Relaxed structures from a DFT study of gaseous HfCl3(OSiMe3); name: trichloro(trimethylsiloxo)hafnium

They can include metastable forms and fragments. An ion may have rearranged or come apart. Learned potentials proposed many of the starting structures.

The neutral form of HfCl3(OSiMe3) (3 C, 3 Cl, 9 H, 1 Hf, 1 O and 1 Si atoms, singlet), relaxed in ωB97X-D3(BJ):
18
pbc="F F F"
Hf 0.468 -0.242 2.929
Cl -0.223 -2.372 3.604
Cl -0.791 1.41 4.005
Cl 2.747 0.055 3.358
C 0.212 1.824 -1.033
Si -0.086 0.047 -0.569
C -1.852 -0.454 -0.877
C 1.108 -1.094 -1.428
O 0.19 -0.09 1.074
H -0.465 2.495 -0.481
H 0.041 1.982 -2.11
H 1.248 2.123 -0.807
H -2.549 0.199 -0.329
H -2.098 -0.387 -1.949
H -2.03 -1.492 -0.553
H 0.952 -2.138 -1.114
H 2.15 -0.82 -1.198
H 0.978 -1.045 -2.521

The cation of HfCl3(OSiMe3) (3 C, 3 Cl, 9 H, 1 Hf, 1 O and 1 Si atoms, charge +1, doublet), relaxed in ωB97X-D3(BJ):
18
pbc="F F F"
Hf 1.998 -0.04 2.265
Cl 1.299 2.082 2.881
Cl 4.211 -0.082 1.625
Cl 1.47 -1.624 3.853
C -0.674 1.789 -0.437
Si -0.247 -0.385 -0.442
C -1.883 -1.03 0.077
C 0.331 -0.593 -2.169
O 0.89 -0.394 0.674
H -0.919 1.908 0.626
H -1.498 1.797 -1.161
H 0.302 2.16 -0.772
H -2.188 -0.647 1.062
H -2.663 -0.806 -0.666
H -1.791 -2.129 0.155
H 0.573 -1.664 -2.302
H 1.242 -0.013 -2.374
H -0.452 -0.33 -2.896

The anion of HfCl3(OSiMe3) (3 C, 3 Cl, 9 H, 1 Hf, 1 O and 1 Si atoms, charge -1, doublet), relaxed in ωB97X-D3(BJ):
18
pbc="F F F"
Hf 0.715 -0.32 2.837
Cl -1.165 -0.762 4.311
Cl 2.359 1.27 1.966
Cl 2.369 -1.552 4.151
C -0.421 1.845 -0.706
Si -0.294 -0.006 -0.443
C -1.772 -0.836 -1.253
C 1.274 -0.636 -1.254
O -0.294 -0.355 1.145
H -1.35 2.238 -0.26
H -0.415 2.103 -1.779
H 0.43 2.347 -0.218
H -2.71 -0.488 -0.792
H -1.815 -0.615 -2.333
H -1.72 -1.93 -1.127
H 1.374 -1.726 -1.115
H 2.152 -0.154 -0.795
H 1.284 -0.424 -2.336

The neutral form of HfCl2(OSiMe3) (3 C, 2 Cl, 9 H, 1 Hf, 1 O and 1 Si atoms, doublet), relaxed in ωB97X-D3(BJ):
17
pbc="F F F"
Hf -2.823 0.597 1.321
Cl -4.214 -1.276 1.602
Cl -3.391 2.796 1.929
C 1.685 0.559 0.986
Si 0.351 -0.055 -0.16
C 0.429 0.812 -1.807
C 0.444 -1.904 -0.37
O -1.122 0.305 0.532
H 1.618 0.07 1.97
H 2.684 0.349 0.571
H 1.604 1.647 1.139
H -0.381 0.473 -2.472
H 1.388 0.608 -2.311
H 0.337 1.903 -1.685
H 1.401 -2.2 -0.829
H -0.37 -2.27 -1.016
H 0.362 -2.417 0.602

The cation of HfCl2(OSiMe3) (3 C, 2 Cl, 9 H, 1 Hf, 1 O and 1 Si atoms, charge +1, singlet), relaxed in ωB97X-D3(BJ):
17
pbc="F F F"
Hf -2.271 0.288 0.412
Cl -3.115 -0.055 2.526
Cl -3.708 0.549 -1.368
C 1.114 0.698 -1.692
Si 0.45 0.43 -0.003
C -0.634 -1.278 -0.091
C 1.626 0.21 1.388
O -0.792 1.482 0.369
H 0.313 0.723 -2.447
H 1.84 -0.082 -1.968
H 1.635 1.669 -1.724
H -1.32 -1.492 -0.944
H 0.234 -1.911 -0.335
H -1.024 -1.766 0.833
H 1.11 -0.037 2.328
H 2.179 1.151 1.545
H 2.363 -0.579 1.169

The anion of HfCl2(OSiMe3) (3 C, 2 Cl, 9 H, 1 Hf, 1 O and 1 Si atoms, charge -1, singlet), relaxed in ωB97X-D3(BJ):
17
pbc="F F F"
Hf -2.787 0.516 1.37
Cl -3.769 -1.637 0.966
Cl -3.435 2.414 2.695
C 1.705 0.67 0.889
Si 0.269 0.095 -0.173
C 0.556 0.684 -1.933
C 0.207 -1.777 -0.163
O -1.125 0.727 0.379
H 1.569 0.333 1.929
H 2.665 0.275 0.515
H 1.764 1.771 0.897
H -0.271 0.358 -2.585
H 1.5 0.286 -2.343
H 0.599 1.785 -1.97
H 1.134 -2.214 -0.572
H -0.645 -2.137 -0.763
H 0.064 -2.15 0.864
